Relaxed structures from a DFT study of gaseous BH2(NH2); name: aminoborane

They can include metastable forms and fragments. An ion may have rearranged or come apart. Learned potentials proposed many of the starting structures.

The neutral form of BH2(NH2) (1 B, 4 H and 1 N atoms, singlet), relaxed in ωB97X-D3(BJ):
6
pbc="F F F"
B 0.435 0.067 -0.525
H 0.214 0.898 -1.36
H 1.393 -0.65 -0.581
N -0.448 -0.069 0.541
H -1.271 0.499 0.65
H -0.323 -0.745 1.276

The cation of BH2(NH2) (1 B, 4 H and 1 N atoms, charge +1, doublet), relaxed in ωB97X-D3(BJ):
6
pbc="F F F"
B 0.53 -0.016 -0.493
H 0.762 0.988 -1.107
H 1.126 -1.046 -0.65
N -0.532 0.016 0.495
H -1.51 -0.198 0.275
H -0.376 0.256 1.479
